Relaxed point defects in Ca3GeO (Pnma)

Each is one defect in a periodic cell, named by the atoms that it adds and removes. Nearby atoms may have rearranged, and its site needn't be the most stable one. Unless it was free, the lattice is the bulk crystal's, which may come from another functional.

O in place of one Ge atom (Ca48Ge15O17, charge +1, atomic moments summing to 0.3 μB), relaxed in r2SCAN:
80
Lattice="-13.2975 0 0 -6.6487 9.4128 6.6693 -6.6487 9.4128 -6.6693" pbc="T T T"
O -13.302 9.425 -6.653
Ca -8.507 9.076 -5.19
Ca -15.126 9.321 -5.138
Ca -18.462 9.228 -4.83
Ca -11.804 9.268 -4.794
O -20.92 10.856 -4.084
Ca -9.76 11.72 -3.748
Ca -16.497 11.787 -3.424
O -16.614 4.706 -3.333
O -9.971 4.696 -3.299
Ge -13.327 7.034 -3.34
Ge -6.644 7.046 -3.321
O -16.634 9.43 -3.304
O -10.011 9.361 -3.319
Ge -13.266 11.772 -3.349
O -16.598 14.137 -3.315
Ca -16.542 7.048 -3.145
Ca -10.032 7.058 -2.963
Ca -7.967 9.718 -2.106
Ca -14.725 9.548 -1.829
Ca -5.041 4.601 -1.725
Ca -11.638 13.803 -1.743
Ca -11.694 4.362 -1.633
Ca -14.984 4.474 -1.595
Ca -8.363 4.505 -1.612
Ca -14.941 14.01 -1.626
Ca -21.676 14.135 -1.561
Ca -18.221 14.143 -1.614
Ca -11.385 9.694 -1.491
Ca -17.969 9.422 -1.375
Ca -13.184 7.065 -0.32
Ca -13.182 16.489 -0.32
Ca -6.732 7.092 -0.225
Ge -3.361 2.38 -0.097
O -19.902 9.464 -0.061
Ca -19.956 16.506 -0.116
O -6.651 4.716 -0.005
Ge -16.635 7.058 -0.013
O -13.266 9.415 0.006
Ge -16.59 11.79 -0.04
Ge -9.834 11.845 -0.036
O -19.922 14.142 0.011
O -13.262 14.123 -0.006
Ge -16.662 16.409 -0.047
Ge -23.272 16.493 0.023
Ge -9.991 2.39 0.146
O -13.31 4.689 0.095
Ge -9.99 7.053 0.053
Ca -6.601 2.35 0.211
Ca -19.852 11.799 0.273
Ca -13.365 11.768 0.26
Ca -13.543 2.293 0.627
Ca -8.476 9.364 1.413
Ca -15.091 9.191 1.537
Ca -4.942 4.856 1.621
Ca -11.527 4.954 1.618
Ca -11.568 14.314 1.599
Ca -8.247 4.838 1.709
Ca -14.976 5.175 1.657
Ca -21.542 14.217 1.745
Ca -18.252 14.329 1.709
Ca -14.912 14.378 1.709
Ca -11.781 9.21 1.824
Ca -18.469 9.257 1.863
Ca -16.579 11.771 3.015
Ca -10.041 11.769 3.13
O -16.555 4.706 3.316
Ge -6.655 7.035 3.308
O -16.635 9.432 3.349
O -9.959 9.433 3.311
Ge -19.909 11.784 3.301
Ge -13.307 11.758 3.328
Ge -13.307 7.026 3.382
Ca -9.839 7.102 3.502
Ca -16.765 7.101 3.642
Ca -8.139 9.641 4.834
Ca -14.837 9.549 4.882
Ca -11.481 9.506 5.155
Ca -18.167 9.761 5.188
O -6.65 9.414 6.665

O in place of one Ca atom (Ca47Ge16O17, charge -4), loosely relaxed in r2SCAN:
80
Lattice="-13.2975 0 0 -6.6487 9.4128 6.6693 -6.6487 9.4128 -6.6693" pbc="T T T"
O -13.31 9.414 -6.624
Ca -8.424 9.226 -5.114
Ca -15.03 9.39 -5.03
Ca -18.398 9.645 -4.985
Ca -11.7 9.421 -4.944
Ca -9.78 11.802 -3.541
Ca -16.663 11.925 -3.505
Ge -6.654 7.037 -3.394
Ca -16.861 7.098 -3.433
Ge -13.358 7.134 -3.376
O -9.967 9.432 -3.365
O -16.666 9.468 -3.372
O -9.971 4.702 -3.282
Ge -13.284 11.769 -3.345
O -23.207 14.102 -3.321
Ca -10.126 7.024 -3.184
Ge -19.937 11.657 -3.163
O -16.491 14.145 -3.227
Ca -8.199 9.415 -1.772
Ca -11.653 14.04 -1.773
Ca -5.008 4.568 -1.742
Ca -8.26 4.729 -1.717
Ca -15.01 5.022 -1.715
Ca -14.925 9.297 -1.75
Ca -14.96 14.442 -1.678
Ca -18.187 9.584 -1.607
Ca -11.526 9.576 -1.607
Ca -21.64 14.104 -1.614
Ca -18.21 14.083 -1.579
Ca -11.377 4.667 -0.56
Ca -13.701 2.264 -0.341
O -13.58 4.438 -0.283
Ge -9.681 7.272 -0.232
Ca -13.552 11.807 -0.169
Ge -3.456 2.217 -0.064
Ca -6.536 7.073 -0.128
Ge -16.637 7.166 -0.07
Ge -9.838 2.196 -0.014
O -6.582 4.713 -0.018
O -19.899 9.416 -0.011
O -13.292 9.465 -0.008
Ge -16.659 11.788 0.045
Ge -9.967 11.799 0.005
O -13.311 14.117 -0.014
Ge -23.283 16.448 0.023
Ca -19.96 16.479 0.007
O -13.355 18.741 -0.048
Ca -6.649 2.348 0.068
Ca -13.123 7.081 0.103
Ca -19.989 11.755 0.092
O -19.966 14.117 0.065
Ge -16.691 16.43 0.099
Ca -13.052 16.426 0.159
O -11.941 5.64 1.311
Ca -4.698 4.749 1.509
Ca -8.371 9.25 1.594
Ca -11.673 13.875 1.645
Ca -21.708 14.172 1.638
Ca -15.075 14.153 1.641
Ca -8.214 4.814 1.721
Ca -18.314 9.394 1.705
Ca -14.99 9.451 1.673
Ca -11.69 9.756 1.705
Ca -13.836 4.736 1.925
Ca -18.45 14.116 1.941
Ca -10.679 6.714 2.657
Ge -19.999 11.612 3.244
Ca -16.503 7.024 3.295
Ge -6.495 7.012 3.288
O -16.646 9.428 3.344
O -10.028 9.359 3.272
Ge -13.344 11.8 3.328
O -10.022 14.098 3.298
Ca -16.737 11.803 3.445
Ca -9.749 11.698 3.464
Ge -13.502 7.306 3.598
Ca -8.371 8.923 4.858
Ca -18.3 9.343 4.999
Ca -11.632 9.314 5.003
Ca -14.97 9.469 5.023

Ge in place of one O atom (Ca48Ge17O15, charge -2), relaxed in r2SCAN:
80
Lattice="-13.2975 0 0 -6.6487 9.4128 6.6693 -6.6487 9.4128 -6.6693" pbc="T T T"
Ca -8.75 8.977 -5.204
Ca -15.167 9.283 -5.196
Ca -11.883 9.285 -4.786
Ca -18.473 8.954 -4.578
Ca -9.88 11.746 -3.605
Ca -16.755 11.753 -3.607
O -9.975 4.706 -3.335
O -3.325 4.706 -3.335
Ge -13.346 7.052 -3.348
O -16.574 9.4 -3.282
O -10.029 9.39 -3.283
Ge -13.231 11.762 -3.344
Ge -6.739 6.906 -3.162
Ge -19.866 11.826 -3.088
Ca -16.443 7.034 -3.028
Ca -10.087 7.025 -2.997
Ca -8.118 9.502 -1.871
Ca -14.78 9.663 -1.828
Ca -14.894 4.42 -1.714
Ca -8.233 4.561 -1.731
Ca -14.921 13.797 -1.746
Ca -21.542 14.015 -1.726
Ca -11.576 4.415 -1.581
Ca -4.948 4.6 -1.614
Ca -11.531 13.784 -1.606
Ca -18.223 13.996 -1.591
Ca -11.472 9.646 -1.481
Ca -18.083 9.558 -1.432
Ca -13.221 16.31 -0.644
Ca -13.284 7.072 -0.338
Ca -19.956 16.465 -0.185
Ca -6.625 7.046 -0.134
O -6.649 0 -0.001
Ge -0.001 0 0
Ge -3.375 2.434 0.02
Ge -9.772 2.505 0.03
O -6.639 4.699 0.002
O -13.305 4.775 0.024
Ge -16.667 7.059 0.004
Ge -10.055 7.06 0.021
O -13.298 9.413 -0.001
O -6.65 9.413 -0.001
Ge -16.543 11.765 -0.021
Ge -9.929 11.766 -0.005
O -19.958 14.126 -0.003
O -13.292 14.051 -0.025
Ge -16.825 16.319 -0.03
Ge -23.222 16.391 -0.021
Ca -19.971 11.779 0.134
Ca -6.641 2.36 0.184
Ca -13.313 11.754 0.337
Ca -13.377 2.516 0.643
Ca -8.514 9.268 1.43
Ca -15.124 9.179 1.48
Ca -8.375 4.828 1.59
Ca -15.065 5.039 1.605
Ca -21.649 14.225 1.613
Ca -15.022 14.411 1.581
Ca -5.055 4.81 1.725
Ca -11.677 5.027 1.744
Ca -18.365 14.263 1.731
Ca -11.702 14.405 1.714
Ca -11.817 9.161 1.827
Ca -18.479 9.323 1.87
Ca -16.51 11.801 2.996
Ca -10.153 11.791 3.027
Ge -6.732 7.002 3.087
Ge -19.857 11.918 3.161
O -9.975 4.705 3.334
O -3.325 4.706 3.334
Ge -13.365 7.062 3.343
O -16.568 9.435 3.283
O -10.023 9.424 3.281
Ge -13.251 11.773 3.348
Ca -16.716 7.078 3.604
Ca -9.843 7.071 3.605
Ca -8.125 9.871 4.578
Ca -14.713 9.54 4.785
Ca -11.429 9.542 5.195
Ca -17.846 9.849 5.204

Ge in place of one Ca atom (Ca47Ge17O16, charge -2), loosely relaxed in r2SCAN:
80
Lattice="-13.2975 0 0 -6.6487 9.4128 6.6693 -6.6487 9.4128 -6.6693" pbc="T T T"
Ca -8.346 9.357 -5.051
Ca -18.3 9.259 -4.987
Ca -11.661 9.347 -4.981
Ca -14.986 9.411 -5.013
Ca -16.92 11.964 -3.584
Ca -9.986 11.763 -3.455
Ge -13.329 7.107 -3.376
Ge -13.2 11.698 -3.36
O -9.967 4.703 -3.325
Ge -6.667 7.103 -3.338
O -16.635 9.447 -3.348
O -9.977 9.403 -3.347
Ca -16.551 7.079 -3.2
Ca -9.975 7.056 -3.245
Ge -20.024 11.6 -3.201
O -16.234 14.105 -3.181
Ca -14.728 4.554 -2.068
Ca -8.093 4.642 -1.892
Ca -14.543 13.965 -1.911
Ca -21.38 14.066 -1.897
Ca -11.639 9.448 -1.67
Ca -8.326 9.474 -1.65
Ca -14.93 9.57 -1.715
Ca -18.228 9.494 -1.621
Ca -4.767 4.629 -1.474
Ca -11.365 14.045 -1.456
Ca -17.919 14.034 -1.411
Ca -11.383 4.649 -1.314
O -13.447 4.712 -0.375
Ca -13.31 16.492 -0.168
Ge -9.881 2.249 -0.077
Ca -6.632 7.052 -0.097
Ge -9.922 7.175 -0.084
Ca -19.907 16.469 -0.067
O -13.288 0.036 0.011
Ge -3.321 2.321 -0.019
O -6.662 4.705 -0.012
Ca -13.196 6.928 0.041
Ge -16.675 7.121 -0.036
O -13.288 9.403 0
O -6.646 9.401 0.006
Ge -9.957 11.744 0.007
O -19.917 14.119 -0.01
O -13.24 14.126 0.031
Ge -23.289 16.502 -0.013
Ge -16.634 16.517 0.007
Ca -6.658 2.358 0.096
Ge -16.575 11.724 0.053
Ca -19.958 11.759 0.106
Ca -13.244 11.761 0.153
Ca -13.163 2.557 0.365
Ca -15.194 4.812 1.316
Ca -8.655 4.788 1.418
Ca -21.82 14.209 1.401
Ca -15.16 14.204 1.445
Ca -15.017 9.323 1.592
Ca -11.635 9.333 1.663
Ca -8.312 9.266 1.682
Ca -18.312 9.354 1.693
Ca -5.211 4.767 1.87
Ca -18.503 14.177 1.911
Ca -11.836 14.27 1.865
Ge -12.569 4.665 2.613
Ge -19.936 11.695 3.249
Ca -16.606 11.764 3.241
Ca -10.005 11.756 3.161
O -16.607 4.706 3.306
Ca -10.182 6.877 3.332
Ge -13.405 7.15 3.345
Ge -6.619 7.108 3.344
O -16.62 9.411 3.328
O -9.986 9.386 3.322
Ge -13.262 11.718 3.325
O -10.005 14.125 3.275
Ca -16.668 7.059 3.417
Ca -14.942 9.452 4.983
Ca -11.575 9.481 5.044
Ca -8.285 9.542 4.98
Ca -18.281 9.571 5.024
O -13.292 9.411 6.662

Ge in place of one Ca atom (Ca47Ge17O16, charge -4), relaxed in r2SCAN:
80
Lattice="-13.2975 0 0 -6.6487 9.4128 6.6693 -6.6487 9.4128 -6.6693" pbc="T T T"
O -19.94 9.417 -6.659
O -13.292 9.429 -6.654
Ca -8.362 9.389 -5.056
Ca -11.686 9.324 -4.96
Ca -15.025 9.407 -5.044
Ca -18.373 9.275 -4.912
Ca -16.947 11.976 -3.621
Ge -6.664 7.016 -3.351
Ge -13.343 7.109 -3.433
Ca -10.005 11.742 -3.399
O -9.98 4.701 -3.317
Ca -9.933 7.04 -3.273
Ca -16.633 7.063 -3.254
O -16.638 9.424 -3.347
O -9.99 9.382 -3.342
Ge -20.001 11.42 -3.286
Ge -13.197 11.697 -3.322
O -16.271 14.086 -3.216
Ca -14.7 4.692 -2.041
Ca -21.322 14.017 -1.953
Ca -8.098 4.618 -1.878
Ca -14.592 14.072 -1.914
Ca -14.904 9.438 -1.726
Ca -8.281 9.436 -1.697
Ca -11.612 9.335 -1.615
Ca -18.215 9.517 -1.609
Ca -4.781 4.6 -1.493
Ca -17.918 14.005 -1.372
Ca -11.34 14.09 -1.449
Ca -11.384 4.689 -1.3
O -13.438 4.678 -0.324
Ca -19.926 16.48 -0.152
Ge -9.87 2.272 -0.096
Ca -6.609 7.042 -0.13
Ge -9.88 7.16 -0.11
Ca -13.277 16.465 -0.068
Ge -3.349 2.279 -0.017
O -6.653 4.699 0.005
Ge -16.671 7.09 -0.03
O -13.285 9.405 0.004
O -6.643 9.387 0.017
Ge -9.962 11.725 0.006
Ca -13.272 11.759 0.016
O -19.917 14.107 -0.003
O -13.241 14.113 0.011
Ge -23.301 16.515 0.004
Ge -16.627 16.491 0.032
Ca -6.638 2.357 0.135
Ca -19.984 11.741 0.111
Ge -16.588 11.692 0.059
Ca -13.145 2.52 0.322
Ca -13.111 6.837 0.368
Ca -15.24 4.695 1.305
Ca -8.626 4.786 1.423
Ca -21.831 14.215 1.372
Ca -15.141 14.135 1.472
Ca -15.028 9.392 1.586
Ca -8.36 9.21 1.65
Ca -18.334 9.327 1.719
Ca -11.702 9.499 1.741
Ca -5.197 4.788 1.877
Ca -11.833 14.139 1.87
Ca -18.501 14.195 1.897
Ge -12.712 4.931 2.765
Ca -10.375 6.81 3.216
Ca -9.879 11.753 3.23
O -16.613 4.697 3.305
O -16.645 9.433 3.332
O -9.975 9.401 3.321
Ge -19.943 11.695 3.265
Ca -16.688 11.774 3.263
Ge -13.272 11.79 3.315
O -9.981 14.115 3.28
Ca -16.546 7.072 3.407
Ge -6.57 7.101 3.36
Ge -13.399 7.507 3.397
Ca -14.91 9.528 4.948
Ca -8.276 9.401 4.958
Ca -11.57 9.481 5.044
Ca -18.253 9.504 5.061

Ge in place of one Ca atom (Ca47Ge17O16, charge -1, atomic moments summing to 0.5 μB), loosely relaxed in r2SCAN:
80
Lattice="-13.2975 0 0 -6.6487 9.4128 6.6693 -6.6487 9.4128 -6.6693" pbc="T T T"
Ca -18.267 9.254 -5.025
Ca -8.332 9.347 -5.036
Ca -14.962 9.374 -4.999
Ca -11.639 9.35 -5
Ca -16.807 11.895 -3.578
Ca -9.999 11.778 -3.457
Ge -13.316 7.107 -3.367
Ge -13.223 11.694 -3.362
O -9.97 4.71 -3.31
Ge -6.658 7.116 -3.342
O -16.635 9.447 -3.348
O -9.967 9.424 -3.346
Ge -19.982 11.712 -3.261
Ca -16.567 7.074 -3.202
Ca -9.977 7.063 -3.232
O -16.329 14.105 -3.17
Ca -14.718 4.575 -2.043
Ca -8.089 4.647 -1.894
Ca -14.583 13.978 -1.913
Ca -21.393 14.07 -1.886
Ca -14.943 9.543 -1.695
Ca -11.652 9.463 -1.683
Ca -18.251 9.501 -1.642
Ca -8.338 9.495 -1.64
Ca -4.775 4.627 -1.462
Ca -17.937 14.034 -1.395
Ca -11.386 14.039 -1.448
Ca -11.376 4.651 -1.276
O -13.46 4.703 -0.293
Ca -13.308 16.487 -0.167
Ge -9.884 2.224 -0.076
Ca -6.647 7.059 -0.095
Ge -9.918 7.193 -0.089
O -13.29 0.034 0.008
Ge -3.327 2.32 -0.015
O -6.678 4.709 -0.005
Ca -13.211 6.958 -0.015
Ge -16.671 7.108 -0.03
O -19.942 9.422 -0.004
O -13.29 9.401 0.005
Ge -16.578 11.721 0.05
Ge -9.957 11.747 0.002
O -19.922 14.124 -0.004
O -13.26 14.126 0.03
Ge -23.281 16.482 -0.023
Ca -19.897 16.465 -0.046
Ge -16.631 16.513 0.007
Ca -6.684 2.361 0.097
Ca -19.954 11.776 0.121
Ca -13.262 11.765 0.145
Ca -13.173 2.487 0.261
Ca -15.225 4.79 1.323
Ca -8.704 4.794 1.411
Ca -21.828 14.206 1.417
Ca -15.175 14.205 1.448
Ca -14.995 9.319 1.617
Ca -11.603 9.338 1.633
Ca -8.296 9.291 1.689
Ca -18.289 9.355 1.67
Ca -5.255 4.768 1.885
Ca -18.506 14.169 1.937
Ca -11.838 14.255 1.867
Ge -12.461 4.711 2.494
Ca -9.998 11.763 3.173
O -16.621 4.709 3.308
Ge -13.35 7.073 3.336
Ge -6.631 7.103 3.337
O -16.613 9.405 3.326
O -9.983 9.394 3.325
Ge -19.926 11.69 3.27
Ge -13.267 11.705 3.327
Ca -16.605 11.77 3.26
O -10.004 14.126 3.294
Ca -10.07 6.945 3.364
Ca -16.683 7.054 3.412
Ca -14.968 9.432 5.009
Ca -18.293 9.536 4.998
Ca -11.593 9.487 5.029
Ca -8.297 9.532 4.988
O -13.29 9.403 6.657

Ge in place of one Ca atom (Ca47Ge17O16, charge -3, atomic moments summing to 0.4 μB), relaxed in r2SCAN:
80
Lattice="-13.2975 0 0 -6.6487 9.4128 6.6693 -6.6487 9.4128 -6.6693" pbc="T T T"
O -19.939 9.425 -6.656
O -13.293 9.422 -6.658
Ca -8.36 9.405 -5.057
Ca -11.677 9.339 -4.963
Ca -15.009 9.41 -5.029
Ca -18.346 9.304 -4.938
Ca -16.894 11.953 -3.574
Ge -13.335 7.113 -3.424
Ge -6.663 7.051 -3.352
Ca -10.018 11.748 -3.395
O -9.973 4.699 -3.32
Ca -9.928 7.043 -3.282
Ca -16.64 7.062 -3.263
O -16.638 9.426 -3.345
O -9.982 9.389 -3.341
Ge -20 11.509 -3.266
Ge -13.209 11.696 -3.325
O -16.265 14.092 -3.207
Ca -14.704 4.689 -2.05
Ca -8.093 4.623 -1.885
Ca -21.334 14.043 -1.94
Ca -14.575 14.08 -1.917
Ca -14.914 9.436 -1.715
Ca -8.295 9.453 -1.68
Ca -11.624 9.339 -1.632
Ca -18.22 9.508 -1.612
Ca -4.77 4.607 -1.48
Ca -17.911 14.016 -1.373
Ca -11.346 14.098 -1.445
Ca -11.388 4.689 -1.318
O -13.436 4.686 -0.34
Ge -9.885 2.269 -0.083
Ca -6.619 7.041 -0.117
Ge -9.902 7.165 -0.092
Ca -19.923 16.476 -0.105
Ca -13.281 16.47 -0.052
Ge -3.348 2.283 -0.016
O -6.656 4.698 -0.002
Ge -16.674 7.1 -0.031
O -13.285 9.391 0.007
O -6.645 9.389 0.012
Ge -9.965 11.736 0.005
Ca -13.273 11.751 0.014
O -19.918 14.11 -0.008
O -13.242 14.112 0.019
Ge -23.295 16.519 0.003
Ge -16.624 16.5 0.032
Ca -6.647 2.354 0.123
Ca -19.976 11.746 0.113
Ge -16.592 11.695 0.055
Ca -13.156 2.52 0.292
Ca -13.138 6.856 0.305
Ca -15.24 4.707 1.297
Ca -8.634 4.778 1.422
Ca -21.834 14.206 1.379
Ca -15.151 14.13 1.457
Ca -15.018 9.388 1.599
Ca -8.345 9.226 1.662
Ca -18.328 9.342 1.712
Ca -11.684 9.48 1.722
Ca -5.206 4.777 1.878
Ca -11.838 14.134 1.874
Ca -18.501 14.184 1.903
Ge -12.659 4.815 2.7
Ca -10.337 6.827 3.244
Ca -9.893 11.749 3.235
O -16.608 4.699 3.307
O -16.638 9.425 3.332
O -9.98 9.388 3.323
Ge -19.945 11.698 3.268
Ca -16.674 11.767 3.27
Ge -13.277 11.764 3.318
O -9.988 14.113 3.282
Ca -16.584 7.067 3.393
Ge -6.571 7.109 3.36
Ge -13.403 7.392 3.399
Ca -8.281 9.412 4.966
Ca -18.266 9.505 5.045
Ca -14.926 9.501 4.968
Ca -11.579 9.476 5.042

Ca in place of one O atom (Ca49Ge16O15, charge +2), relaxed in r2SCAN:
80
Lattice="-13.2975 0 0 -6.6487 9.4128 6.6693 -6.6487 9.4128 -6.6693" pbc="T T T"
Ca -15.14 9.233 -5.172
Ca -8.556 9.208 -5.16
Ca -11.847 9.451 -4.827
Ca -18.454 9.721 -4.653
Ca -16.489 11.795 -3.553
Ca -9.834 11.79 -3.473
O -9.968 4.749 -3.328
O -3.329 4.705 -3.332
Ge -13.338 7.082 -3.344
O -9.985 9.427 -3.338
O -16.618 9.462 -3.306
Ge -19.964 11.848 -3.293
Ge -13.28 11.806 -3.311
O -16.621 14.119 -3.333
Ca -10.182 7.086 -3.171
Ge -6.619 7.081 -3.194
Ca -16.707 7.085 -3.107
Ca -8.146 9.416 -1.827
Ca -14.782 9.463 -1.841
Ca -11.635 4.539 -1.667
Ca -14.952 4.71 -1.678
Ca -15.036 13.738 -1.686
Ca -18.302 13.975 -1.667
Ca -11.616 13.999 -1.676
Ca -21.59 14.161 -1.697
Ca -4.984 4.541 -1.646
Ca -8.322 4.789 -1.636
Ca -11.474 9.628 -1.507
Ca -18.089 9.643 -1.44
Ca -14.15 16.395 -0.989
Ca -13.175 7.098 -0.157
Ge -23.002 16.481 -0.157
Ca -6.457 7.104 -0.087
Ca -19.837 16.495 -0.119
O -6.655 0.042 0
Ge -9.996 2.391 0.028
Ge -3.27 2.372 0.007
O -13.297 4.748 -0.001
O -6.65 4.715 0.002
Ge -16.625 7.058 -0.015
Ge -10.005 7.064 -0.027
O -19.944 9.472 -0.005
O -13.298 9.451 -0.002
Ge -9.99 11.816 0.012
O -19.953 14.133 -0.002
O -13.285 14.389 -0.008
Ge -16.807 16.456 -0.003
Ca -6.837 2.374 0.107
Ca -20.141 11.804 0.11
Ge -16.58 11.81 0.056
Ca -13.425 2.468 0.178
Ca -13.42 11.733 0.151
Ca -12.28 16.418 0.831
Ca -15.118 9.241 1.502
Ca -8.478 9.223 1.472
Ca -4.98 4.685 1.648
Ca -11.626 4.785 1.658
Ca -8.297 4.947 1.676
Ca -14.961 4.953 1.662
Ca -11.616 13.783 1.747
Ca -18.308 14.124 1.674
Ca -21.623 14.366 1.654
Ca -14.978 14.356 1.689
Ca -11.799 9.406 1.825
Ca -18.446 9.531 1.83
Ge -6.651 7.12 3.056
Ca -16.453 11.798 3.23
Ca -9.837 11.782 3.174
O -16.632 4.737 3.321
Ge -13.297 7.07 3.293
O -16.615 9.441 3.329
O -9.978 9.451 3.313
Ge -13.288 11.792 3.342
Ge -19.92 11.856 3.33
Ca -16.755 7.089 3.388
Ca -10.134 7.083 3.444
Ca -8.185 9.761 4.729
Ca -14.763 9.394 4.815
Ca -18.052 9.568 5.162
Ca -11.481 9.606 5.17

Ca in place of one O atom (Ca49Ge16O15, charge +4), loosely relaxed in r2SCAN:
80
Lattice="-13.2975 0 0 -6.6487 9.4128 6.6693 -6.6487 9.4128 -6.6693" pbc="T T T"
Ca -15.139 9.216 -5.188
Ca -8.771 9.145 -4.961
Ca -11.929 9.273 -4.768
Ca -18.283 9.126 -4.497
Ca -9.977 11.8 -3.662
Ca -16.673 11.788 -3.642
Ge -6.867 7.135 -3.457
Ge -13.4 7.011 -3.423
Ge -19.878 11.667 -3.391
Ge -13.228 11.8 -3.392
O -9.972 4.709 -3.336
O -10.095 9.431 -3.265
O -16.548 9.415 -3.223
Ca -10.113 7.049 -3.001
Ca -16.478 7.038 -2.932
Ca -14.784 4.441 -1.876
Ca -21.427 13.856 -1.862
Ca -8.175 4.57 -1.801
Ca -8.169 9.614 -1.809
Ca -14.759 9.703 -1.822
Ca -14.891 13.728 -1.776
Ca -11.471 4.469 -1.563
Ca -18.172 13.903 -1.564
Ca -4.766 4.408 -1.46
Ca -11.48 9.709 -1.46
Ca -11.497 13.762 -1.532
Ca -18.066 9.67 -1.395
Ca -13.267 7.083 -0.414
Ca -6.586 7.075 -0.364
Ca -13.349 16.08 -0.423
Ca -19.824 16.47 -0.246
Ge -3.023 2.233 -0.058
Ge -9.962 2.341 0.03
O -6.629 4.719 0.002
O -13.282 4.821 -0.018
Ge -16.761 7.024 0.027
Ge -10.029 7.019 -0.012
O -19.944 9.415 -0.004
O -13.295 9.404 0.002
Ge -16.57 11.803 0.009
Ge -9.836 11.797 -0.037
O -13.313 13.967 0.011
O -19.96 14.118 -0.006
Ge -16.602 16.504 -0.034
Ca -13.296 18.706 -0.009
Ge -23.611 16.597 0.068
Ca -6.754 2.36 0.243
Ca -13.26 2.673 0.378
Ca -13.335 11.723 0.421
Ca -20.009 11.757 0.354
Ca -8.519 9.161 1.399
Ca -15.097 5.038 1.525
Ca -15.115 9.1 1.46
Ca -21.829 14.423 1.454
Ca -8.42 4.922 1.556
Ca -15.127 14.35 1.561
Ca -11.716 5.06 1.776
Ca -11.831 9.104 1.825
Ca -18.426 9.22 1.807
Ca -18.424 14.251 1.806
Ca -5.166 4.977 1.86
Ca -11.818 14.388 1.877
Ca -10.128 11.795 2.924
Ca -16.478 11.781 2.99
O -10.041 9.419 3.221
O -9.97 4.705 3.332
O -3.325 4.708 3.336
O -16.503 9.403 3.263
O -23.272 14.124 3.33
Ge -13.372 7.019 3.397
Ge -6.722 7.17 3.395
Ge -19.739 11.705 3.434
Ge -13.202 11.818 3.422
Ca -9.907 7.039 3.638
Ca -16.641 7.032 3.669
Ca -8.317 9.744 4.509
Ca -14.669 9.559 4.767
Ca -17.826 9.73 4.958
Ca -11.458 9.613 5.176
O -13.296 9.411 6.666

Ca in place of one O atom (Ca49Ge16O15, charge +3, atomic moments summing to 0.3 μB), relaxed in r2SCAN:
80
Lattice="-13.2975 0 0 -6.6487 9.4128 6.6693 -6.6487 9.4128 -6.6693" pbc="T T T"
Ca -11.696 9.234 -4.963
Ca -14.94 9.39 -4.971
Ca -18.226 9.162 -4.921
Ca -8.378 9.416 -4.921
Ca -9.955 11.771 -3.73
Ca -16.769 11.818 -3.619
Ge -6.703 7.112 -3.396
Ge -13.383 11.693 -3.447
Ge -19.993 11.819 -3.364
O -16.636 4.779 -3.322
O -9.988 4.755 -3.322
Ge -13.317 7.106 -3.293
O -16.639 9.471 -3.292
O -9.991 9.47 -3.334
Ca -9.871 7.102 -3.13
O -10.212 14.198 -3.1
Ca -16.485 7.126 -3.016
Ca -14.926 4.505 -1.709
Ca -8.311 4.535 -1.671
Ca -14.946 9.751 -1.674
Ca -14.936 13.877 -1.745
Ca -11.615 4.739 -1.613
Ca -4.957 4.68 -1.603
Ca -11.639 9.423 -1.628
Ca -18.275 9.62 -1.613
Ca -8.329 9.715 -1.648
Ca -11.642 12.923 -1.64
Ca -21.629 13.939 -1.63
Ca -18.28 14.017 -1.611
Ca -11.647 15.5 -1.62
Ca -6.764 7.133 -0.271
Ca -13.476 7.123 -0.191
O -13.116 14.183 -0.188
Ca -20.004 16.528 -0.214
O -6.645 0.065 0.007
Ge -10.017 2.395 -0.013
Ge -3.301 2.4 -0.02
O -13.331 4.778 0.029
O -6.676 4.783 0.026
Ge -10 7.104 -0.006
O -19.96 9.467 0.005
O -13.328 9.474 0.039
Ge -16.609 11.836 0.032
O -19.982 14.157 0.029
Ca -13.812 16.46 0.018
Ge -16.657 7.097 0.08
Ge -9.898 11.674 0.13
Ge -16.706 16.518 0.056
Ge -23.133 16.68 0.113
Ca -6.577 2.42 0.211
Ca -13.158 2.498 0.235
Ca -19.893 11.807 0.313
Ca -13.33 11.755 0.449
Ca -15.009 4.812 1.608
Ca -8.416 4.892 1.606
Ca -8.395 9.342 1.631
Ca -15.024 9.446 1.629
Ca -11.693 5.04 1.723
Ca -18.348 9.219 1.709
Ca -11.669 9.198 1.702
Ca -15.052 14.155 1.7
Ca -21.633 14.307 1.688
Ca -18.348 14.397 1.73
Ca -11.637 14.439 1.698
Ca -5.106 5.021 1.756
Ca -10.119 11.828 3.128
Ca -16.773 11.823 3.165
O -9.994 4.746 3.346
Ca -16.217 7.177 3.334
Ge -6.847 7.263 3.326
O -16.614 9.464 3.335
Ge -13.287 7.1 3.355
O -10.025 9.469 3.355
Ge -19.928 11.808 3.392
Ge -13.307 11.845 3.39
Ca -9.941 7.105 3.616
Ca -8.347 9.732 4.887
Ca -18.211 9.59 4.982
Ca -11.642 9.584 5.04
Ca -14.944 9.706 5.028
